Relaxed structures from a DFT study of these cases:
- (cyclopentadienyl)tris(dimethylamido)hafnium adsorbed on a full inhibitor layer of benzotriazole (bound by benzotriazole → C6H4N3* + ½ H2; 4.7 per nm²) on bare Cu(111)
- the reaction HfCp(NMe2)3 → Hf(C5H5)(NMe2)2* + NMe2* (HfCp(NMe2)3 = (cyclopentadienyl)tris(dimethylamido)hafnium) at a full inhibitor layer of benzotriazole (bound by benzotriazole → C6H4N3* + ½ H2; 4.7 per nm²) on bare Cu(111)
- the reaction [C6H4N3]* + HfCp(NMe2)3 → NMe2* + [C6H4N3]Hf(C5H5)(NMe2)2* (HfCp(NMe2)3 = (cyclopentadienyl)tris(dimethylamido)hafnium) at a full inhibitor layer of benzotriazole (bound by benzotriazole → C6H4N3* + ½ H2; 4.7 per nm²) on bare Cu(111)
- (cyclopentadienyl)tris(dimethylamido)hafnium adsorbed on a full inhibitor layer of benzotriazole (bound by benzotriazole → C6H4N3* + ½ H2; 4.7 per nm²), less one molecule per cell, on bare Cu(111)
- the reaction HfCp(NMe2)3 → C11H22HfN3* + H* (by C-H scission; HfCp(NMe2)3 = (cyclopentadienyl)tris(dimethylamido)hafnium) at a full inhibitor layer of benzotriazole (bound by benzotriazole → C6H4N3* + ½ H2; 4.7 per nm²), less one molecule per cell, on bare Cu(111)
- the reaction [C6H4N3]* + HfCp(NMe2)3 → NMe2* + [C6H4N3]Hf(C5H5)(NMe2)2* (HfCp(NMe2)3 = (cyclopentadienyl)tris(dimethylamido)hafnium) at a full inhibitor layer of benzotriazole (bound by benzotriazole → C6H4N3* + ½ H2; 4.7 per nm²), less one molecule per cell, on bare Cu(111)
- the reaction HfCp(NMe2)3 → Hf(C5H5)(NMe2)2* + NMe2* (HfCp(NMe2)3 = (cyclopentadienyl)tris(dimethylamido)hafnium) at a full inhibitor layer of benzotriazole (bound by benzotriazole → C6H4N3* + ½ H2; 4.7 per nm²), less one molecule per cell, on bare Cu(111)

They can include metastable forms and reference structures, such as a clean host or a free molecule. Learned potentials proposed many of the starting structures, and made any amorphous part.

A slab (C47Cu108H47HfN21), relaxed in r2SCAN+rVV10 with the first 54 atoms held:
224
Lattice="13.0813 0 0 -6.5407 11.3288 0 0 0 32.5" pbc="T T F"
Cu 2.907 0 6
Cu 7.267 0 6
Cu 11.628 0 6
Cu 0.727 1.259 6
Cu 5.087 1.259 6
Cu 9.448 1.259 6
Cu -1.454 2.518 6
Cu 2.907 2.518 6
Cu 7.267 2.518 6
Cu 0.727 3.776 6
Cu 5.087 3.776 6
Cu 9.448 3.776 6
Cu -1.454 5.035 6
Cu 2.907 5.035 6
Cu 7.267 5.035 6
Cu -3.634 6.294 6
Cu 0.727 6.294 6
Cu 5.087 6.294 6
Cu -1.454 7.553 6
Cu 2.907 7.553 6
Cu 7.267 7.553 6
Cu -3.634 8.811 6
Cu 0.727 8.811 6
Cu 5.087 8.811 6
Cu -5.814 10.07 6
Cu -1.453 10.07 6
Cu 2.907 10.07 6
Cu 1.454 0 8.056
Cu 5.814 0 8.056
Cu 10.174 0 8.056
Cu -0.727 1.259 8.056
Cu 3.634 1.259 8.056
Cu 7.994 1.259 8.056
Cu 1.454 2.518 8.056
Cu 5.814 2.518 8.056
Cu 10.174 2.518 8.056
Cu -0.727 3.776 8.056
Cu 3.634 3.776 8.056
Cu 7.994 3.776 8.056
Cu -2.907 5.035 8.056
Cu 1.454 5.035 8.056
Cu 5.814 5.035 8.056
Cu -0.727 6.294 8.056
Cu 3.634 6.294 8.056
Cu 7.994 6.294 8.056
Cu -2.907 7.553 8.056
Cu 1.454 7.553 8.056
Cu 5.814 7.553 8.056
Cu -5.087 8.811 8.056
Cu -0.727 8.811 8.056
Cu 3.634 8.811 8.056
Cu -2.907 10.07 8.056
Cu 1.454 10.07 8.056
Cu 5.814 10.07 8.056
Cu 0.008 0.006 10.115
Cu 4.383 0.014 10.1
Cu 2.166 1.245 10.072
Cu 10.926 1.254 10.091
Cu 0.015 2.509 10.125
Cu 4.346 2.48 10.139
Cu 8.707 2.506 10.077
Cu 2.16 3.748 10.123
Cu -2.148 3.756 10.101
Cu 6.534 3.756 10.075
Cu -0.004 4.98 10.122
Cu 4.351 5.031 10.103
Cu 8.71 5.029 10.058
Cu -2.18 6.257 10.091
Cu 2.153 6.268 10.067
Cu -0.008 7.549 10.086
Cu 4.34 7.523 10.128
Cu 8.693 7.559 10.114
Cu -2.218 8.805 10.088
Cu 6.536 8.791 10.118
Cu -4.382 10.045 10.107
Cu 0.015 10.055 10.094
Cu 4.335 10.065 10.116
Cu 2.18 11.312 10.077
Cu 6.54 1.246 10.159
Cu 6.504 6.304 10.154
Cu 2.173 8.801 10.152
Cu 9.482 1.265 12.045
Cu 9.462 3.796 12.044
Cu 0.656 6.254 12.049
Cu -3.585 11.283 12.038
Cu 11.629 2.438 12.135
Cu 7.351 2.567 12.144
Cu 5.07 3.742 12.067
Cu 2.839 4.977 12.062
Cu 7.291 5.018 12.076
Cu 9.405 6.278 12.063
Cu 2.843 7.529 12.123
Cu -1.52 7.55 12.07
Cu 5.051 8.801 12.106
Cu -1.448 10.062 12.065
Cu 0.78 11.314 12.127
Cu 0.772 1.239 12.156
Cu 2.91 2.445 12.151
Cu -1.502 5.13 12.185
Cu 7.213 7.53 12.237
Cu 0.603 8.702 12.168
Cu -3.605 8.836 12.206
Cu 2.949 10.096 12.218
Cu 7.211 10.085 12.156
Cu 5.107 11.3 12.174
Cu 5.123 1.204 12.32
Cu 5.142 6.221 12.276
N 2.938 6.347 13.744
N 1.792 1.74 13.824
N -1.286 3.156 13.917
N 1.77 10.365 13.885
N 6.918 2.426 14.016
N -1.316 4.479 14.043
N 0.904 9.309 14.005
H 1.207 3.76 14.08
N 4.231 6.1 14.098
N 7.809 7.793 14.116
N -4.159 8.562 14.077
H -3.975 11.109 14.109
N 5.888 1.581 14.241
Cu -0.175 0.645 14.253
C 2.605 0.773 14.58
C 1.797 2.991 14.579
H 3.641 1.092 14.673
H 2.826 3.361 14.695
N 2.064 6.108 14.709
H 8.951 4.278 14.833
H 4.561 9.294 14.799
H 9.965 1.092 15.018
N -1.165 2.512 15.06
C 7.343 2.867 15.22
N 0.522 9.088 15.224
C 1.952 10.832 15.152
N 7.484 7.411 15.32
H -1.969 9.955 15.319
C -1.225 4.74 15.372
C 4.178 5.682 15.382
C -3.74 8.689 15.357
N 5.636 1.429 15.52
H 2.22 0.649 15.599
H 1.402 2.842 15.594
C 8.347 3.772 15.582
H -1.244 6.906 15.575
C 9.334 0.49 15.662
C 2.805 5.689 15.759
C 4.679 9.28 15.879
C -2.661 9.377 15.92
C -1.13 3.483 16.021
H 6.227 5.411 16.025
C 1.158 10.022 15.992
N 6.41 11.091 16.017
C -1.22 5.946 16.079
C 8.426 7.951 16.145
C 6.526 2.224 16.177
C 5.185 5.373 16.304
H 3.096 7.918 16.265
C 5.601 10.107 16.514
C 3.889 8.507 16.697
C 8.509 4.005 16.931
N 0.472 0.361 17.012
C 9.36 0.632 17.032
C 2.409 5.378 17.067
H 9.268 4.707 17.26
H 1.363 5.391 17.345
C -2.514 9.27 17.286
C -1.029 3.408 17.414
C 1.178 10.194 17.379
H 10.005 1.387 17.466
C 6.71 2.465 17.542
C -1.141 5.85 17.453
C -4.493 7.857 17.532
C 4.775 5.106 17.59
H -1.682 9.779 17.761
H 2.161 2.333 17.902
H -0.941 2.454 17.92
C 7.706 3.354 17.896
C 5.74 10.126 17.908
C 2.019 11.166 17.878
C 3.414 5.106 17.967
H -1.135 6.758 18.043
H 0.593 9.553 18.027
C -1.045 4.601 18.109
H 7.893 7.283 18.135
C -3.407 8.513 18.078
C 4.054 8.49 18.095
N 6.63 11.134 18.186
H 6.086 1.978 18.281
H 5.521 4.892 18.344
H 3.412 7.844 18.681
C 4.987 9.282 18.729
H 3.313 0.09 18.769
C 2.314 2.068 18.937
H 7.876 3.573 18.945
H 3.168 4.891 18.999
H 2.074 11.322 18.95
H -3.215 8.436 19.143
H -0.97 4.583 19.19
C 2.927 0.879 19.401
H 11 0.342 19.81
H 10.272 1.948 19.768
H 5.104 9.286 19.805
H 1.377 3.755 20.028
Hf 0.557 0.684 20.117
C 1.906 2.815 20.061
H -4.822 9.396 20.168
C 10.862 1.263 20.392
C 2.9 0.893 20.818
N -0.944 1.859 20.772
H 7.078 8.342 20.932
H -1.795 3.768 21.055
C 7.667 9.258 21.077
C 2.258 2.091 21.227
H 10.259 0.999 21.273
N 6.81 10.404 21.309
H 3.289 0.127 21.472
C -1.142 3.046 21.565
H -0.192 3.534 21.782
H -4.723 9.083 21.916
H 2.069 2.39 22.248
H 5.314 9.355 22.362
H 11.456 2.804 22.523
C 5.977 10.226 22.476
H 5.358 11.108 22.642
H 6.578 10.055 23.381

A slab (C36Cu108H24N18), relaxed in r2SCAN+rVV10 with the first 54 atoms held:
186
Lattice="13.0813 0 0 -6.5407 11.3288 0 0 0 27.5" pbc="T T F"
Cu 2.907 0 6
Cu 7.267 0 6
Cu 11.628 0 6
Cu 0.727 1.259 6
Cu 5.087 1.259 6
Cu 9.448 1.259 6
Cu -1.454 2.518 6
Cu 2.907 2.518 6
Cu 7.267 2.518 6
Cu 0.727 3.776 6
Cu 5.087 3.776 6
Cu 9.448 3.776 6
Cu -1.454 5.035 6
Cu 2.907 5.035 6
Cu 7.267 5.035 6
Cu -3.634 6.294 6
Cu 0.727 6.294 6
Cu 5.087 6.294 6
Cu -1.454 7.553 6
Cu 2.907 7.553 6
Cu 7.267 7.553 6
Cu -3.634 8.811 6
Cu 0.727 8.811 6
Cu 5.087 8.811 6
Cu -5.814 10.07 6
Cu -1.453 10.07 6
Cu 2.907 10.07 6
Cu 1.454 0 8.055
Cu 5.814 0 8.055
Cu 10.174 0 8.055
Cu -0.727 1.259 8.055
Cu 3.634 1.259 8.055
Cu 7.994 1.259 8.055
Cu 1.454 2.518 8.055
Cu 5.814 2.518 8.055
Cu 10.174 2.518 8.055
Cu -0.727 3.776 8.055
Cu 3.634 3.776 8.055
Cu 7.994 3.776 8.055
Cu -2.907 5.035 8.055
Cu 1.454 5.035 8.055
Cu 5.814 5.035 8.055
Cu -0.727 6.294 8.055
Cu 3.634 6.294 8.055
Cu 7.994 6.294 8.055
Cu -2.907 7.553 8.055
Cu 1.454 7.553 8.055
Cu 5.814 7.553 8.055
Cu -5.087 8.811 8.055
Cu -0.727 8.811 8.055
Cu 3.634 8.811 8.055
Cu -2.907 10.07 8.055
Cu 1.454 10.07 8.055
Cu 5.814 10.07 8.055
Cu 4.354 0.01 10.124
Cu 2.18 1.248 10.062
Cu 10.913 1.245 10.071
Cu 0.019 2.514 10.054
Cu 4.371 2.487 10.108
Cu 8.697 2.511 10.087
Cu -2.161 3.765 10.092
Cu 2.15 3.759 10.11
Cu 6.534 3.757 10.087
Cu -0.015 4.983 10.147
Cu 4.347 5.032 10.103
Cu 8.709 5.036 10.07
Cu -2.18 6.246 10.129
Cu 2.142 6.272 10.077
Cu 6.508 6.301 10.138
Cu -0.014 7.544 10.099
Cu 4.341 7.528 10.129
Cu 8.708 7.557 10.116
Cu -2.21 8.805 10.094
Cu 2.165 8.801 10.139
Cu 6.55 8.791 10.138
Cu -4.372 10.047 10.129
Cu 0.004 10.064 10.112
Cu 4.327 10.054 10.113
Cu 2.165 11.315 10.087
Cu 6.536 11.3 10.077
Cu 6.534 1.24 10.174
Cu 0.758 1.251 12.029
Cu 9.495 1.285 12.048
Cu 11.662 2.448 12.029
Cu 2.866 0.026 12.147
Cu 2.91 2.491 12.074
Cu 5.074 3.748 12.077
Cu 9.471 3.793 12.067
Cu 2.816 4.964 12.065
Cu 7.296 5.012 12.082
Cu 0.637 6.253 12.097
Cu 9.41 6.275 12.103
Cu -1.526 7.543 12.092
Cu 2.829 7.548 12.115
Cu 5.068 8.806 12.12
Cu -1.478 10.075 12.084
Cu 5.11 11.303 12.132
Cu 7.321 0.004 12.18
Cu 7.344 2.575 12.176
Cu 5.156 6.235 12.243
Cu 7.231 7.531 12.207
Cu 0.587 8.719 12.16
Cu -3.607 8.884 12.209
Cu 2.953 10.104 12.194
Cu 7.226 10.102 12.222
Cu 5.045 1.196 12.29
Cu -1.515 5.106 12.297
N -0.734 3.029 13.709
N 2.967 6.335 13.677
N 1.849 10.329 13.878
N 6.849 2.297 14.02
N 4.263 6.09 14.028
N 8.007 7.52 14.015
N -4.043 8.405 14.045
N 0.981 9.258 13.98
Cu 0.03 0.315 14.105
N 5.831 1.397 14.11
N -1.041 4.269 14.066
N 2.083 5.904 14.57
N -0.446 2.234 14.726
H 10.192 0.916 15.069
H 8.874 3.993 15.15
H 4.745 8.797 15.108
C 4.202 5.473 15.229
N 7.79 6.94 15.164
N 0.766 8.882 15.194
C 2.213 10.619 15.163
N 5.601 1.006 15.333
C 7.288 2.509 15.281
C -3.579 8.405 15.317
C -0.972 4.302 15.425
H -1.982 9.883 15.412
C 2.824 5.367 15.569
C 9.646 0.221 15.698
N 6.888 10.65 15.695
C -0.59 3.001 15.847
C 8.283 3.348 15.794
H 6.251 5.202 15.859
C -2.564 9.136 15.94
H -1.5 6.326 16.021
C 8.705 7.471 16.023
C 1.52 9.702 15.986
C 6.494 1.684 16.111
C 5.209 5.047 16.102
C 5.146 8.866 16.116
C -1.236 5.325 16.342
C 6.188 9.745 16.429
N -5.301 11.255 16.519
C 2.425 4.81 16.791
H 3.813 7.433 16.966
C 9.814 0.196 17.067
H 1.38 4.739 17.055
C 4.642 8.104 17.15
C -0.455 2.686 17.205
C 8.456 3.327 17.161
C 4.793 4.513 17.299
C -2.38 8.895 17.283
C -4.175 7.243 17.39
C 1.691 9.7 17.373
H 10.506 0.892 17.524
H -0.114 1.708 17.524
C 6.692 1.669 17.497
H 9.219 3.957 17.606
C 3.424 4.387 17.636
C -1.133 4.989 17.677
C 6.702 9.841 17.738
N -5.392 10.788 17.738
H -1.622 9.456 17.816
H 8.273 6.556 17.938
C 2.576 10.618 17.893
C 7.675 2.495 17.998
H 5.536 4.191 18.016
C -3.174 7.968 17.997
H 1.168 8.982 17.993
H 6.088 1.037 18.136
C -0.749 3.695 18.099
H -1.342 5.747 18.422
C 5.159 8.189 18.46
H 3.159 3.95 18.591
C 6.191 9.051 18.773
H 2.765 10.638 18.959
H 7.865 2.509 19.065
H -3.002 7.85 19.061
H -0.664 3.495 19.161
H 4.728 7.559 19.23
H 6.596 9.12 19.776
